Relaxed structures: P3121 IrGe4(0001) on P212121 BaSiO3(001)

3 cells of IrGe4(0001) on 4 of BaSiO3(001), with [10-10] along [210]; the film is strained by +3.8% and −1.8% in the plane and −0.6% along its normal. The learned potential PET-MAD placed the film on the substrate, for up to three pairs of terminations. DFT then relaxed up to 6 Å on each side of the interface, with the rest of the substrate held and the rest of the film rigid, and the same atoms of each slab alone.

The interface (24 Ba, 60 Ge, 15 Ir, 72 O and 24 Si atoms), relaxed in r2SCAN+rVV10:
195
Lattice="9.1388 5.5765 0 -9.1388 5.5765 0 0 0 44.8" pbc="T T F"
O -1.097 2.272 7.078
O 3.473 2.272 7.078
O -1.097 7.848 7.078
O 3.473 7.848 7.078
Ba -3.311 3.793 7.369
Ba 1.258 3.793 7.369
Ba 5.828 3.793 7.369
Ba 1.258 9.37 7.369
O -5.672 5.154 7.865
O -1.102 5.154 7.865
O 3.467 5.154 7.865
O 8.037 5.154 7.865
Si -0.798 1.128 8.135
Si -5.368 6.704 8.135
Si -0.798 6.704 8.135
Si 3.771 6.704 8.135
O 0.84 1.173 8.516
O -3.729 6.75 8.516
O 0.84 6.75 8.516
O 5.41 6.75 8.516
O -1.443 1.515 9.645
O -6.013 7.092 9.645
O -1.443 7.092 9.645
O 3.126 7.092 9.645
Si 1.502 1.656 9.963
Si -3.067 7.233 9.963
Si 1.502 7.233 9.963
Si 6.072 7.233 9.963
O -3.364 3.227 10.152
O 1.205 3.227 10.152
O -3.364 8.803 10.152
O 1.205 8.804 10.152
Ba -5.594 4.535 10.819
Ba -1.025 4.535 10.819
Ba 3.545 4.535 10.819
Ba -1.025 10.111 10.819
O -7.98 6.241 11.168
O -3.41 6.241 11.168
O 1.159 6.241 11.168
O 5.729 6.241 11.168
O -1.158 3.43 13.202
O 3.412 3.43 13.202
O -1.158 9.006 13.202
O 3.412 9.006 13.202
Ba 1.054 1.756 13.525
Ba -3.515 7.333 13.525
Ba 1.054 7.333 13.525
Ba 5.624 7.333 13.525
O -5.74 6.024 14.113
O -1.171 6.024 14.113
O 3.398 6.024 14.113
O 7.968 6.024 14.113
Si -6.04 4.471 14.376
Si -1.471 4.471 14.376
Si 3.098 4.471 14.376
Si -1.471 10.048 14.376
O -3.093 4.358 14.745
O 1.476 4.358 14.745
O 6.045 4.358 14.745
O 1.476 9.934 14.745
O -5.378 4.007 15.834
O -0.809 4.007 15.834
O 3.761 4.007 15.834
O -0.809 9.584 15.834
Si -3.756 3.893 16.203
Si 0.814 3.893 16.203
Si 5.383 3.893 16.203
Si 0.814 9.47 16.203
O -3.456 2.341 16.466
O 1.114 2.341 16.466
O -3.456 7.917 16.466
O 1.114 7.917 16.466
Ba -1.231 1.032 17.054
Ba -5.8 6.609 17.054
Ba -1.231 6.609 17.054
Ba 3.339 6.609 17.054
O -8.012 4.935 17.377
O -3.443 4.935 17.377
O 1.127 4.935 17.377
O 5.696 4.935 17.377
O 3.382 2.103 19.413
O -0.926 7.632 19.43
O 3.436 7.616 19.389
O -1.125 2.072 19.529
Ba -3.323 3.797 19.735
Ba 1.211 3.778 19.733
Ba 5.792 3.783 19.744
Ba 1.258 9.353 19.746
O 8.014 5.006 20.265
O -5.638 5.089 20.329
O -1.104 5.08 20.402
O 3.43 5.064 20.47
Si -0.84 0.954 20.635
Si -5.366 6.646 20.571
Si 3.756 6.625 20.602
Si -0.734 6.62 20.651
O 5.398 6.709 20.897
O -3.742 6.829 20.867
O 0.783 1.014 21.021
O 0.857 6.615 21.165
O -6.045 7.095 22.038
O -1.457 7.174 22.034
O 3.17 7.262 22.018
O -1.525 1.272 22.139
Si 1.475 1.656 22.366
Si -3.09 7.221 22.37
Si 6.006 7.2 22.356
O -3.296 3.198 22.519
O 1.141 3.21 22.496
Si 1.586 7.317 22.481
O -3.403 8.785 22.593
O 1.171 8.854 22.601
Ba 3.479 4.306 23.34
Ba -5.481 4.51 23.332
Ba -1.091 4.484 23.282
O -3.405 6.059 23.401
Ba -1.067 9.924 23.404
O 5.401 6.259 23.537
O -7.963 6.263 23.639
O 1.486 6.369 23.798
Ge 5.019 7.003 25.32
Ge 1.682 1.316 25.398
Ge -1.19 7.109 25.444
Ge 1.446 7.235 25.616
Ge -4.765 7.424 25.936
Ge -1.716 1.851 26.05
Ir 3.403 8.629 26.304
Ir 0.377 3.102 26.395
Ir -2.708 8.749 26.466
Ge -7.439 4.721 26.815
Ge 4.726 4.872 26.79
Ge -1.277 4.925 26.865
Ge 1.309 5.29 27.289
Ge -4.846 5.332 27.373
Ge 2.643 2.944 27.51
Ge -3.485 2.997 27.532
Ge 7.33 5.34 27.464
Ge -0.483 8.433 27.598
Ge 0.075 1.951 28.529
Ge 3.091 7.546 28.493
Ge -3.047 7.556 28.553
Ir -2.797 5.036 28.885
Ir 3.288 5.029 28.873
Ir 0.257 10.561 28.889
Ge -6.651 6.203 29.21
Ge 5.518 6.22 29.232
Ge -0.542 6.282 29.196
Ge -4.237 3.241 30.138
Ge 1.859 3.255 30.14
Ge -1.416 3.281 30.181
Ge 4.663 3.298 30.2
Ge -1.205 8.836 30.178
Ge 1.646 8.861 30.205
Ge -3.607 5.91 31.087
Ge 2.485 5.91 31.087
Ge 8.578 5.91 31.087
Ir -5.833 7.095 31.459
Ir 0.26 7.095 31.459
Ir 6.352 7.095 31.459
Ge -5.992 4.525 31.876
Ge 0.101 4.525 31.876
Ge 6.193 4.525 31.876
Ge -3.473 3.696 32.749
Ge 2.62 3.696 32.749
Ge -0.426 9.272 32.749
Ge 1.173 1.17 32.783
Ge -1.873 6.747 32.783
Ge 4.22 6.747 32.783
Ge -1.607 1.799 33.71
Ge -4.653 7.375 33.71
Ge 1.44 7.375 33.71
Ir 0.43 3.268 34.031
Ir -2.617 8.844 34.031
Ir 3.476 8.844 34.031
Ge -7.625 4.804 34.436
Ge -1.533 4.804 34.436
Ge 4.56 4.804 34.436
Ge -3.447 2.793 35.315
Ge 2.645 2.793 35.315
Ge -4.912 5.394 35.327
Ge 1.181 5.394 35.327
Ge 7.273 5.394 35.327
Ge -0.401 8.37 35.315
Ge 0.295 1.976 36.324
Ge -2.751 7.552 36.324
Ge 3.341 7.552 36.324
Ir -2.782 4.996 36.49
Ir 3.311 4.996 36.49
Ir 0.265 10.573 36.49
Ge -6.689 6.061 37.103
Ge -0.597 6.061 37.103
Ge 5.496 6.061 37.103
Ge -3.684 3.09 37.839
Ge 2.408 3.09 37.839
Ge -0.638 8.666 37.839

The strained slab of P3121 IrGe4(0001) alone (60 Ge and 15 Ir atoms), relaxed in r2SCAN+rVV10:
75
Lattice="9.1388 5.5765 0 -9.1388 5.5765 0 0 0 25.6" pbc="T T F"
Ge 1.814 1.565 6.536
Ge -1.232 7.142 6.536
Ge 4.86 7.142 6.536
Ge -1.714 1.888 7.177
Ge -4.76 7.465 7.177
Ge 1.333 7.465 7.177
Ir 0.321 3.188 7.631
Ir -2.726 8.764 7.631
Ir 3.367 8.764 7.631
Ge -7.463 4.961 7.959
Ge -1.37 4.961 7.959
Ge 4.723 4.961 7.959
Ge -4.883 5.385 8.617
Ge 1.21 5.385 8.617
Ge 7.303 5.385 8.617
Ge -3.513 2.965 8.729
Ge 2.579 2.965 8.729
Ge -0.467 8.542 8.729
Ge 0.008 2.02 9.717
Ge -3.039 7.597 9.717
Ge 3.054 7.597 9.717
Ir -2.822 5.067 10.073
Ir 3.27 5.067 10.073
Ir 0.224 10.643 10.073
Ge -6.682 6.3 10.409
Ge -0.589 6.3 10.409
Ge 5.503 6.3 10.409
Ge -4.254 3.301 11.341
Ge 1.839 3.301 11.341
Ge -1.208 8.877 11.341
Ge -1.439 3.343 11.389
Ge 4.654 3.343 11.389
Ge 1.608 8.919 11.389
Ge -0.583 0.384 12.279
Ge -3.629 5.96 12.279
Ge 2.463 5.96 12.279
Ir -5.855 7.145 12.651
Ir 0.237 7.145 12.651
Ir 6.33 7.145 12.651
Ge -6.014 4.576 13.067
Ge 0.079 4.576 13.067
Ge 6.171 4.576 13.067
Ge -3.495 3.746 13.94
Ge 2.598 3.746 13.94
Ge -0.449 9.323 13.94
Ge 1.151 1.221 13.974
Ge -1.895 6.797 13.974
Ge 4.197 6.797 13.974
Ge -1.629 1.849 14.901
Ge -4.675 7.426 14.901
Ge 1.417 7.426 14.901
Ir 0.407 3.318 15.223
Ir -2.639 8.895 15.223
Ir 3.454 8.895 15.223
Ge -7.647 4.855 15.628
Ge -1.555 4.855 15.628
Ge 4.538 4.855 15.628
Ge -3.469 2.844 16.506
Ge 2.623 2.844 16.506
Ge -4.934 5.444 16.519
Ge 1.158 5.444 16.519
Ge 7.251 5.444 16.519
Ge -0.423 8.42 16.506
Ge 0.273 2.026 17.515
Ge -2.773 7.603 17.515
Ge 3.319 7.603 17.515
Ir -2.804 5.047 17.681
Ir 3.289 5.047 17.681
Ir 0.242 10.623 17.681
Ge -6.711 6.111 18.294
Ge -0.619 6.111 18.294
Ge 5.474 6.111 18.294
Ge -3.707 3.14 19.03
Ge 2.386 3.14 19.03
Ge -0.66 8.717 19.03

The interface (24 Ba, 60 Ge, 15 Ir, 72 O and 24 Si atoms), relaxed in r2SCAN+rVV10:
195
Lattice="9.1388 5.5765 0 -9.1388 5.5765 0 0 0 44.8" pbc="T T F"
O -1.097 2.272 7.171
O 3.473 2.272 7.171
O -1.097 7.848 7.171
O 3.473 7.848 7.171
Ba -3.311 3.793 7.462
Ba 1.258 3.793 7.462
Ba 5.828 3.793 7.462
Ba 1.258 9.37 7.462
O -5.672 5.154 7.959
O -1.102 5.154 7.959
O 3.467 5.154 7.959
O 8.037 5.154 7.959
Si -0.798 1.128 8.228
Si -5.368 6.704 8.228
Si -0.798 6.704 8.228
Si 3.771 6.704 8.228
O 0.84 1.173 8.609
O -3.729 6.75 8.609
O 0.84 6.75 8.609
O 5.41 6.75 8.609
O -1.443 1.515 9.738
O -6.013 7.092 9.738
O -1.443 7.092 9.738
O 3.126 7.092 9.738
Si 1.502 1.656 10.056
Si -3.067 7.233 10.056
Si 1.502 7.233 10.056
Si 6.072 7.233 10.056
O -3.364 3.227 10.246
O 1.205 3.227 10.246
O -3.364 8.803 10.246
O 1.205 8.804 10.246
Ba -5.594 4.535 10.912
Ba -1.025 4.535 10.912
Ba 3.545 4.535 10.912
Ba -1.025 10.111 10.912
O -7.98 6.241 11.261
O -3.41 6.241 11.261
O 1.159 6.241 11.261
O 5.729 6.241 11.261
O -1.158 3.43 13.295
O 3.412 3.43 13.295
O -1.158 9.006 13.295
O 3.412 9.006 13.295
Ba 1.054 1.756 13.618
Ba -3.515 7.333 13.618
Ba 1.054 7.333 13.618
Ba 5.624 7.333 13.618
O -5.74 6.024 14.206
O -1.171 6.024 14.206
O 3.398 6.024 14.206
O 7.968 6.024 14.206
Si -6.04 4.471 14.469
Si -1.471 4.471 14.469
Si 3.098 4.471 14.469
Si -1.471 10.048 14.469
O -3.093 4.358 14.838
O 1.476 4.358 14.838
O 6.045 4.358 14.838
O 1.476 9.934 14.838
O -5.378 4.007 15.927
O -0.809 4.007 15.927
O 3.761 4.007 15.927
O -0.809 9.584 15.927
Si -3.756 3.893 16.296
Si 0.814 3.893 16.296
Si 5.383 3.893 16.296
Si 0.814 9.47 16.296
O -3.456 2.341 16.559
O 1.114 2.341 16.559
O -3.456 7.917 16.559
O 1.114 7.917 16.559
Ba -1.231 1.032 17.147
Ba -5.8 6.609 17.147
Ba -1.231 6.609 17.147
Ba 3.339 6.609 17.147
O -8.012 4.935 17.47
O -3.443 4.935 17.47
O 1.127 4.935 17.47
O 5.696 4.935 17.47
O 3.452 2.127 19.479
O -1.015 7.684 19.484
O -1.111 2.029 19.609
O 3.506 7.61 19.62
Ba -3.306 3.744 19.821
Ba 1.255 3.785 19.831
Ba 5.831 3.825 19.838
Ba 1.262 9.342 19.806
O -5.608 5.104 20.353
O -1.105 5.091 20.389
O 3.469 5.015 20.526
O 8.07 5.02 20.531
Si -5.313 6.653 20.622
Si -0.759 6.629 20.659
Si -0.774 0.993 20.78
Si 3.768 6.561 20.8
O -3.686 6.812 20.944
O 0.853 1.105 21.129
O 0.855 6.665 21.076
O 5.389 6.612 21.209
O -5.937 7.087 22.104
O -1.421 7.155 22.093
O -1.437 1.424 22.26
O 3.072 7.016 22.259
Si -3.036 7.266 22.405
Si 1.603 1.689 22.483
Si 1.445 7.283 22.505
O 1.192 8.864 22.531
O -3.317 3.233 22.622
O 1.311 3.251 22.619
Si 6.083 7.24 22.577
O -3.353 8.807 22.689
Ba -5.602 4.409 23.267
Ba -0.948 4.387 23.387
Ba 3.595 4.426 23.541
O -3.375 6.093 23.462
Ba -0.997 10.02 23.489
O -7.776 6.257 23.728
O 0.907 6.405 23.746
O 5.718 6.331 23.868
Ge -3.104 6.139 25.401
Ge 4.894 6.917 25.621
Ge 1.458 1.201 25.659
Ge 0.957 7.065 25.686
Ir 2.98 8.3 25.998
Ir -0.175 2.837 26.165
Ir -3.293 8.352 26.207
Ge 1.431 4.586 26.426
Ge -4.481 4.378 26.47
Ge -0.987 8.738 26.661
Ge 3.5 2.414 26.909
Ge -2.417 2.472 27.014
Ge -7.325 4.64 26.996
Ge -1.218 4.996 26.977
Ge 5.071 4.9 27.118
Ge 3.01 7.095 28.12
Ge -0.004 1.447 28.177
Ge -3.064 7.087 28.274
Ir 2.91 4.537 28.437
Ir -3.181 4.521 28.527
Ir -0.155 10.113 28.536
Ge -5.521 5.806 28.687
Ge 0.669 5.713 28.833
Ge 6.774 5.726 28.788
Ge 1.243 8.296 29.578
Ge -1.774 2.738 29.71
Ge 1.507 2.81 29.748
Ge 4.282 2.776 29.691
Ge -1.514 8.391 29.803
Ge 4.53 8.372 29.761
Ge 3.699 5.472 30.644
Ge -8.473 5.43 30.713
Ge -2.389 5.425 30.723
Ir -6.261 6.604 31.017
Ir -0.169 6.604 31.017
Ir 5.924 6.604 31.017
Ge -6.102 4.034 31.433
Ge -0.01 4.034 31.433
Ge 6.083 4.034 31.433
Ge -2.551 3.232 32.301
Ge 3.542 3.232 32.301
Ge -4.143 6.228 32.35
Ge 1.949 6.228 32.35
Ge 8.042 6.228 32.35
Ge 0.495 8.808 32.301
Ge 1.723 1.322 33.277
Ge -1.323 6.898 33.277
Ge 4.77 6.898 33.277
Ir -0.358 2.766 33.581
Ir -3.404 8.342 33.581
Ir 2.688 8.342 33.581
Ge -4.498 4.295 33.967
Ge 1.595 4.295 33.967
Ge -1.452 9.871 33.967
Ge -2.516 2.376 34.92
Ge 3.576 2.376 34.92
Ge -7.201 4.907 34.906
Ge -1.109 4.907 34.906
Ge 4.984 4.907 34.906
Ge 0.53 7.953 34.92
Ge -0.045 1.42 35.779
Ge -3.091 6.997 35.779
Ge 3.002 6.997 35.779
Ir -3.299 4.507 36.042
Ir 2.794 4.507 36.042
Ir -0.253 10.083 36.042
Ge -5.466 5.638 36.685
Ge 0.626 5.638 36.685
Ge 6.719 5.638 36.685
Ge 0.962 3.122 37.541
Ge -2.085 8.699 37.541
Ge 4.008 8.699 37.541
Ge -2.443 2.664 37.612
Ge 3.65 2.664 37.612
Ge 0.604 8.241 37.612

The strained slab of P3121 IrGe4(0001) alone (60 Ge and 15 Ir atoms), relaxed in r2SCAN+rVV10:
75
Lattice="9.1388 5.5765 0 -9.1388 5.5765 0 0 0 25.6" pbc="T T F"
Ge 1.544 1.041 6.672
Ge -1.502 6.617 6.672
Ge 4.591 6.617 6.672
Ge -2.335 1.991 6.806
Ge -5.381 7.568 6.806
Ge 0.711 7.568 6.806
Ir -0.171 2.707 7.278
Ir -3.217 8.283 7.278
Ir 2.876 8.283 7.278
Ge -4.096 3.47 7.955
Ge 1.997 3.47 7.955
Ge -1.049 9.047 7.955
Ge -7.144 4.737 8.415
Ge -1.052 4.737 8.415
Ge 5.041 4.737 8.415
Ge -0.115 1.572 9.389
Ge -3.162 7.149 9.389
Ge 2.931 7.149 9.389
Ir -3.19 4.674 9.807
Ir 2.903 4.674 9.807
Ir -0.144 10.25 9.807
Ge -5.452 5.646 10.089
Ge 0.64 5.646 10.089
Ge 6.733 5.646 10.09
Ge -1.852 2.796 10.818
Ge 4.24 2.796 10.818
Ge 1.194 8.373 10.818
Ge -4.613 2.856 10.982
Ge 1.48 2.856 10.982
Ge -1.567 8.432 10.982
Ge -8.453 5.539 11.953
Ge -2.36 5.539 11.953
Ge 3.733 5.539 11.953
Ir -6.248 6.683 12.249
Ir -0.155 6.683 12.249
Ir 5.938 6.683 12.249
Ge -6.089 4.114 12.665
Ge 0.004 4.114 12.665
Ge 6.096 4.114 12.665
Ge -2.537 3.311 13.534
Ge 3.555 3.311 13.534
Ge 0.509 8.888 13.534
Ge -1.083 0.731 13.582
Ge -4.13 6.308 13.582
Ge 1.963 6.308 13.582
Ge 1.737 1.401 14.509
Ge -1.309 6.978 14.509
Ge 4.783 6.978 14.509
Ir -0.344 2.845 14.814
Ir -3.391 8.422 14.814
Ir 2.702 8.422 14.814
Ge -4.484 4.374 15.199
Ge 1.608 4.374 15.199
Ge -1.438 9.95 15.199
Ge -7.188 4.987 16.139
Ge -1.095 4.987 16.139
Ge 4.997 4.987 16.139
Ge -2.503 2.456 16.152
Ge 3.59 2.456 16.152
Ge 0.544 8.032 16.152
Ge -0.031 1.5 17.011
Ge -3.077 7.076 17.011
Ge 3.015 7.076 17.011
Ir -3.285 4.586 17.275
Ir 2.807 4.586 17.275
Ir -0.239 10.163 17.275
Ge -5.453 5.717 17.918
Ge 0.64 5.717 17.918
Ge 6.732 5.717 17.918
Ge -2.429 2.744 18.844
Ge 3.664 2.744 18.844
Ge -5.117 3.202 18.773
Ge 0.975 3.202 18.773
Ge 0.617 8.32 18.844
Ge -2.071 8.778 18.773

The interface (24 Ba, 60 Ge, 15 Ir, 72 O and 24 Si atoms), relaxed in r2SCAN+rVV10:
195
Lattice="9.1388 5.5765 0 -9.1388 5.5765 0 0 0 44.8" pbc="T T F"
O -1.097 2.272 7.066
O 3.473 2.272 7.066
O -1.097 7.848 7.066
O 3.473 7.848 7.066
Ba -3.311 3.793 7.356
Ba 1.258 3.793 7.356
Ba 5.828 3.793 7.356
Ba 1.258 9.37 7.356
O -5.672 5.154 7.853
O -1.102 5.154 7.853
O 3.467 5.154 7.853
O 8.037 5.154 7.853
Si -0.798 1.128 8.122
Si -5.368 6.704 8.122
Si -0.798 6.704 8.122
Si 3.771 6.704 8.122
O 0.84 1.173 8.503
O -3.729 6.75 8.503
O 0.84 6.75 8.503
O 5.41 6.75 8.503
O -1.443 1.515 9.632
O -6.013 7.092 9.632
O -1.443 7.092 9.632
O 3.126 7.092 9.632
Si 1.502 1.656 9.951
Si -3.067 7.233 9.951
Si 1.502 7.233 9.951
Si 6.072 7.233 9.951
O -3.364 3.227 10.14
O 1.205 3.227 10.14
O -3.364 8.803 10.14
O 1.205 8.804 10.14
Ba -5.594 4.535 10.806
Ba -1.025 4.535 10.806
Ba 3.545 4.535 10.806
Ba -1.025 10.111 10.806
O -7.98 6.241 11.155
O -3.41 6.241 11.155
O 1.159 6.241 11.155
O 5.729 6.241 11.155
O -1.158 3.43 13.19
O 3.412 3.43 13.19
O -1.158 9.006 13.19
O 3.412 9.006 13.19
Ba 1.054 1.756 13.513
Ba -3.515 7.333 13.513
Ba 1.054 7.333 13.513
Ba 5.624 7.333 13.513
O -5.74 6.024 14.1
O -1.171 6.024 14.1
O 3.398 6.024 14.1
O 7.968 6.024 14.1
Si -6.04 4.471 14.364
Si -1.471 4.471 14.364
Si 3.098 4.471 14.364
Si -1.471 10.048 14.364
O -3.093 4.358 14.732
O 1.476 4.358 14.732
O 6.045 4.358 14.732
O 1.476 9.934 14.732
O -5.378 4.007 15.822
O -0.809 4.007 15.822
O 3.761 4.007 15.822
O -0.809 9.584 15.822
Si -3.756 3.893 16.19
Si 0.814 3.893 16.19
Si 5.383 3.893 16.19
Si 0.814 9.47 16.19
O -3.456 2.341 16.454
O 1.114 2.341 16.454
O -3.456 7.917 16.454
O 1.114 7.917 16.454
Ba -1.231 1.032 17.041
Ba -5.8 6.609 17.041
Ba -1.231 6.609 17.041
Ba 3.339 6.609 17.041
O -8.012 4.935 17.364
O -3.443 4.935 17.364
O 1.127 4.935 17.364
O 5.696 4.935 17.364
O 3.32 2.044 19.411
O -1.053 7.681 19.362
O -1.155 2.016 19.512
O 3.537 7.628 19.468
Ba 1.182 3.751 19.709
Ba 5.822 3.772 19.704
Ba 1.267 9.365 19.735
Ba -3.35 3.757 19.756
O 3.437 5.023 20.333
O -1.126 5.098 20.304
O 8.034 4.981 20.383
O -5.644 5.051 20.405
Si -0.773 6.644 20.544
Si -5.392 6.62 20.583
Si 3.787 6.558 20.629
Si -0.828 0.952 20.662
O -3.758 6.823 20.814
O 0.853 6.712 20.912
O 0.804 1.046 21.004
O 5.398 6.576 21.059
O -1.444 7.158 21.976
O 3.111 7.002 22.092
O -6.044 7.103 22.058
O -1.466 1.351 22.155
Si -3.089 7.231 22.296
Si 1.468 1.648 22.389
Si 1.496 7.251 22.35
Si 6.059 7.126 22.484
O -3.372 8.798 22.497
O 1.219 8.812 22.495
O -3.389 3.104 22.634
O 1.116 3.193 22.551
Ba 3.468 4.309 23.139
Ba -1.186 4.544 23.284
Ba -5.466 4.533 23.446
O -3.408 6.104 23.355
Ba -1.039 9.865 23.351
O 1.044 6.202 23.5
O -7.963 6.222 23.634
O 5.721 6.078 23.681
Ge 0.95 1.163 25.501
Ge 1.058 6.303 25.484
Ge 5.13 5.951 25.573
Ge -4.322 8.481 25.871
Ge 1.933 8.581 25.942
Ge -1.206 2.589 26.019
Ge -3.125 4.537 26.455
Ge 2.78 4.739 26.721
Ge 0.052 10.23 26.743
Ir 2.686 2.199 27.09
Ir 5.829 7.573 27.209
Ir -0.19 7.727 27.22
Ge 0.517 3.316 27.59
Ge -2.452 8.675 27.553
Ge 3.74 8.812 27.605
Ge -4.978 5.913 28.126
Ge -1.724 5.857 28.243
Ge 7.295 5.852 28.293
Ge 1.101 5.943 28.43
Ge -7.696 5.942 28.465
Ge 4.404 5.899 28.513
Ge -2.506 3.034 29.328
Ge 3.586 3.026 29.282
Ge 0.563 8.643 29.355
Ir -6.343 4.188 29.727
Ir -0.285 4.201 29.735
Ir 5.83 4.166 29.702
Ge -0.159 1.587 30.047
Ge -3.215 7.133 29.996
Ge 2.9 7.183 30.092
Ge -4.246 3.818 31.021
Ge 1.847 3.818 31.021
Ge -5.7 6.398 30.973
Ge 0.393 6.398 30.973
Ge 6.485 6.398 30.973
Ge -1.2 9.395 31.021
Ge -1.47 4.457 31.886
Ge 4.623 4.457 31.886
Ge 1.577 10.034 31.886
Ir -0.468 0.351 32.27
Ir -3.514 5.928 32.27
Ir 2.578 5.928 32.27
Ge 1.579 1.827 32.646
Ge -1.467 7.403 32.646
Ge 4.626 7.403 32.646
Ge -1.223 2.47 33.498
Ge -4.269 8.046 33.498
Ge 1.823 8.046 33.498
Ge -5.658 5.545 33.662
Ge 0.435 5.545 33.662
Ge 6.528 5.545 33.662
Ge -3.2 4.727 34.495
Ge 2.892 4.727 34.495
Ge -0.154 10.303 34.495
Ir -3.339 2.132 34.816
Ir 2.753 2.132 34.816
Ir -0.293 7.709 34.816
Ge 0.538 3.299 35.114
Ge -2.508 8.876 35.114
Ge 3.584 8.876 35.114
Ge -7.696 5.943 36.105
Ge -1.603 5.943 36.105
Ge 4.489 5.943 36.105
Ge -4.816 5.939 36.555
Ge 1.276 5.939 36.555
Ge 7.369 5.939 36.555
Ge -2.321 2.918 36.915
Ge 3.771 2.918 36.915
Ge 0.725 8.495 36.915
Ir -6.382 4.157 37.169
Ir -0.29 4.157 37.169
Ir 5.803 4.157 37.169
Ge 0.126 1.819 37.722
Ge -2.92 7.396 37.722
Ge 3.172 7.396 37.722

The strained slab of P3121 IrGe4(0001) alone (60 Ge and 15 Ir atoms), relaxed in r2SCAN+rVV10:
75
Lattice="9.1388 5.5765 0 -9.1388 5.5765 0 0 0 25.6" pbc="T T F"
Ge -1.379 2.973 6.799
Ge 4.715 2.977 6.8
Ge -5.259 6.129 6.81
Ge 0.833 6.128 6.811
Ge 6.926 6.129 6.81
Ge 1.668 8.548 6.8
Ge -3.27 4.537 7.789
Ge 2.823 4.536 7.789
Ge -0.222 10.113 7.788
Ir 2.636 2.075 8.386
Ir -0.411 7.651 8.386
Ir 5.682 7.652 8.386
Ge 0.404 3.149 8.624
Ge -2.642 8.726 8.625
Ge 3.451 8.725 8.625
Ge -5.114 5.841 9.524
Ge 0.978 5.84 9.525
Ge 7.071 5.84 9.525
Ge -7.925 5.876 9.492
Ge -1.833 5.876 9.492
Ge 4.261 5.876 9.492
Ge -2.683 3.024 10.476
Ge 3.41 3.023 10.476
Ge 0.364 8.6 10.476
Ir -6.548 4.123 10.822
Ir -0.455 4.123 10.822
Ir 5.637 4.123 10.822
Ge -0.313 1.51 11.147
Ge -3.36 7.086 11.147
Ge 2.733 7.086 11.148
Ge -4.443 3.778 12.146
Ge 1.649 3.778 12.146
Ge -5.897 6.358 12.098
Ge 0.196 6.358 12.098
Ge 6.288 6.358 12.098
Ge -1.397 9.354 12.146
Ge -1.667 4.417 13.011
Ge 4.426 4.417 13.011
Ge 1.38 9.994 13.011
Ir -3.711 5.888 13.395
Ir 2.381 5.888 13.395
Ir 8.474 5.888 13.395
Ge 1.382 1.787 13.771
Ge -1.664 7.363 13.771
Ge 4.428 7.363 13.771
Ge -1.42 2.43 14.623
Ge -4.466 8.006 14.623
Ge 1.626 8.006 14.623
Ge -5.854 5.505 14.786
Ge 0.238 5.505 14.786
Ge 6.331 5.505 14.786
Ge -3.397 4.687 15.62
Ge 2.695 4.687 15.62
Ge -0.351 10.263 15.62
Ir 2.557 2.092 15.941
Ir -0.49 7.669 15.941
Ir 5.603 7.669 15.941
Ge 0.341 3.259 16.238
Ge -2.705 8.836 16.238
Ge 3.387 8.836 16.238
Ge -7.893 5.903 17.23
Ge -1.8 5.902 17.23
Ge 4.292 5.903 17.23
Ge -5.013 5.899 17.68
Ge 1.079 5.899 17.68
Ge 7.172 5.899 17.68
Ge -2.518 2.878 18.04
Ge 3.574 2.878 18.04
Ge 0.528 8.455 18.04
Ir -6.579 4.117 18.294
Ir -0.487 4.117 18.294
Ir 5.606 4.117 18.294
Ge -0.071 1.779 18.847
Ge -3.117 7.356 18.847
Ge 2.975 7.356 18.847
